Relaxed structures from a DFT study of these cases:
- bis(cyclopentadienyl)ruthenium adsorbed on amorphous Ta2O5 with 4.7 OH per nm²
- the reaction O-H* + RuCp2 → O-Ru(C5H5)* + CpH (RuCp2 = bis(cyclopentadienyl)ruthenium) on amorphous Ta2O5 with 4.7 OH per nm²
- the reaction RuCp2 → Ru(C5H5)* + C5H5* (RuCp2 = bis(cyclopentadienyl)ruthenium) on amorphous Ta2O5 with 4.7 OH per nm²

They can include metastable forms and reference structures, such as a clean host or a free molecule. Learned potentials proposed many of the starting structures, and made any amorphous part.

A slab (C10H22O66RuTa24), relaxed in r2SCAN+rVV10 with the first 49 atoms held:
123
Lattice="11.1278 0 0 -0.443 11.4116 0 0 0 32.5" pbc="T T F"
H 3.724 9.519 6
H 2.882 7.387 6.176
O 2.842 9.295 6.318
O 2.924 6.495 6.567
H 0.595 9.244 6.573
H 1.854 0.684 7.546
O 0.745 9.534 7.479
H 6.773 5.905 7.679
O 9.882 7.999 7.74
O 7.698 6.181 7.752
O 4.599 10.292 7.785
O 2.536 0.328 8.125
O 4.84 5.154 8.054
Ta 2.679 9.712 8.248
Ta 3.183 6.081 8.387
O 7.596 0.341 8.471
O 9.711 10.951 8.577
H 5.228 4.592 8.747
O 1.61 5.16 8.701
O 10.525 2.332 8.774
O 10.202 5.142 8.752
Ta 9.133 6.652 8.841
O 3.209 7.957 8.753
Ta 5.841 0.005 9.033
O 1.934 2.64 8.963
Ta 10.502 9.309 9.037
O 4.866 1.625 9.154
Ta 9.224 1.087 9.33
Ta 0.372 3.85 9.551
O 7.918 2.576 9.663
O 1.227 9.526 9.707
Ta 3.028 1.444 9.814
O 8.508 8.423 9.819
O 3.427 10.754 9.916
O -0.254 7.551 10.128
O 3.652 5.792 10.381
O 8.093 5.994 10.474
O 5.946 4.169 10.618
O 5.814 10.594 10.649
Ta 7.89 4.029 10.814
O 9.86 3.814 10.904
O 9.649 0.663 11.041
O 5.704 8.032 10.97
O 10.435 9.963 11.014
O 1.763 1.004 11.234
O 3.557 2.826 11.165
O 1.224 3.877 11.188
Ta 7.494 7.897 11.373
O 2.809 8.551 11.393
Ta 4.326 4.608 11.549
Ta 0.811 8.421 11.548
Ta 4.374 9.524 11.605
Ta -0.205 11.405 12.213
O 1.222 6.746 12.391
O 7.72 9.402 12.465
O 3.755 11.22 12.495
O -0.052 2.035 12.561
O 8.002 3.502 12.584
Ta 1.942 2.723 12.717
O 10.227 8.099 12.738
O 1.003 9.99 12.714
O 2.913 4.607 12.94
O 5.378 5.486 12.9
Ta 10.027 3.591 12.979
O 9.955 5.43 12.976
O 7.699 6.825 12.999
O 4.848 9.051 13.349
O 3.55 2.301 13.694
O 9.713 11.105 13.696
O 1.613 0.883 13.768
O 0.783 3.929 13.844
Ta 1.764 5.849 14.017
Ta 3.462 0.373 14.071
Ta 9.661 7 14.089
O 3.01 7.256 14.195
Ta 8.223 10.133 14.166
O 6.706 11.267 14.228
Ta 6.489 5.958 14.33
O 9.37 3.186 14.758
O 0.155 6.611 14.933
O 8.681 8.472 14.975
O 2.873 10.084 14.998
O 8.338 5.679 15.148
Ta 4.008 8.561 15.122
O 5.653 7.274 15.22
O 6.274 4.33 15.341
O 4.826 0.8 15.427
O 2.489 5.304 15.747
Ta 8.013 3.785 15.91
Ta 6.531 0.325 16.024
H 0.481 3.211 15.98
O 7.332 2.028 16.216
O 5.348 9.754 16.217
O 8.032 10.756 16.154
H 2.322 4.553 16.337
H 4.174 3.064 16.458
H 3.069 6.884 16.717
O 3.413 7.798 16.77
H 8.303 10.208 16.895
C 0.377 3.232 17.054
H 5.534 9.394 17.092
C 3.994 3.027 17.523
H 0.461 5.426 17.524
H 0.157 1.069 17.571
O 8.438 4.233 17.675
H 3.738 0.839 17.927
C 0.195 2.097 17.9
C 0.361 4.409 17.877
O 6.461 0.071 17.957
H 9.312 4.223 18.096
H 4.112 5.181 18.121
C 3.769 1.85 18.301
C 3.968 4.15 18.408
H 6.756 0.789 18.524
Ru 2.025 3.142 18.476
C 0.072 2.56 19.246
C 0.17 3.989 19.237
C 3.61 2.245 19.665
C 3.731 3.667 19.73
H -0.072 1.943 20.12
H 0.112 4.637 20.098
H 3.427 1.584 20.498
H 3.658 4.271 20.621

A slab (H12O66Ta24), relaxed in r2SCAN+rVV10 with the first 49 atoms held:
102
Lattice="11.1278 0 0 -0.443 11.4116 0 0 0 32.5" pbc="T T F"
H 3.724 9.519 6
H 2.882 7.387 6.176
O 2.842 9.295 6.318
O 2.924 6.495 6.567
H 0.595 9.244 6.573
H 1.854 0.684 7.546
O 0.745 9.534 7.479
H 6.773 5.905 7.679
O 9.882 7.999 7.74
O 7.698 6.181 7.752
O 4.599 10.292 7.785
O 2.536 0.328 8.125
O 4.84 5.154 8.054
Ta 2.679 9.712 8.248
Ta 3.183 6.081 8.387
O 7.596 0.341 8.471
O 9.711 10.951 8.577
H 5.228 4.592 8.747
O 1.61 5.16 8.701
O 10.525 2.332 8.774
O 10.202 5.142 8.752
Ta 9.133 6.652 8.841
O 3.209 7.957 8.753
Ta 5.841 0.005 9.033
O 1.934 2.64 8.963
Ta 10.502 9.309 9.037
O 4.866 1.625 9.154
Ta 9.224 1.087 9.33
Ta 0.372 3.85 9.551
O 7.918 2.576 9.663
O 1.227 9.526 9.707
Ta 3.028 1.444 9.814
O 8.508 8.423 9.819
O 3.427 10.754 9.916
O -0.254 7.551 10.128
O 3.652 5.792 10.381
O 8.093 5.994 10.474
O 5.946 4.169 10.618
O 5.814 10.594 10.649
Ta 7.89 4.029 10.814
O 9.86 3.814 10.904
O 9.649 0.663 11.041
O 5.704 8.032 10.97
O 10.435 9.963 11.014
O 1.763 1.004 11.234
O 3.557 2.826 11.165
O 1.224 3.877 11.188
Ta 7.494 7.897 11.373
O 2.809 8.551 11.393
Ta 0.809 8.42 11.548
Ta 4.325 4.612 11.552
Ta 4.375 9.52 11.61
Ta -0.205 11.402 12.216
O 1.226 6.754 12.404
O 7.702 9.4 12.476
O 3.767 11.21 12.508
O -0.045 2.028 12.558
O 8.005 3.505 12.584
Ta 1.949 2.718 12.715
O 10.211 8.092 12.721
O 0.995 9.982 12.72
O 2.914 4.606 12.944
O 5.371 5.521 12.882
Ta 10.036 3.585 12.975
O 9.957 5.425 12.991
O 7.702 6.821 12.999
O 4.841 9.023 13.353
O 3.56 2.293 13.68
O 9.7 11.104 13.691
O 1.621 0.873 13.767
O 0.786 3.919 13.845
Ta 1.741 5.833 14.027
Ta 3.468 0.373 14.079
Ta 9.652 7.008 14.084
Ta 8.207 10.145 14.173
O 6.691 11.289 14.248
Ta 6.487 5.956 14.321
O 3.016 7.201 14.255
O 9.378 3.155 14.744
O 0.144 6.636 14.927
O 8.675 8.482 14.972
O 2.886 10.069 14.983
Ta 4.011 8.543 15.133
O 8.329 5.676 15.164
O 5.657 7.257 15.238
O 6.277 4.286 15.255
O 4.811 0.81 15.458
O 2.399 5.239 15.787
Ta 8 3.751 15.867
Ta 6.51 0.319 16.05
H 2.114 4.422 16.203
O 5.349 9.754 16.221
O 8.02 10.759 16.16
O 7.339 2.027 16.287
O 3.431 7.839 16.809
H 3.099 6.927 16.852
H 8.316 10.217 16.895
H 5.482 9.422 17.117
O 8.557 4.23 17.608
H 8.891 5.095 17.858
O 6.44 0.066 17.977
H 6.865 0.693 18.567
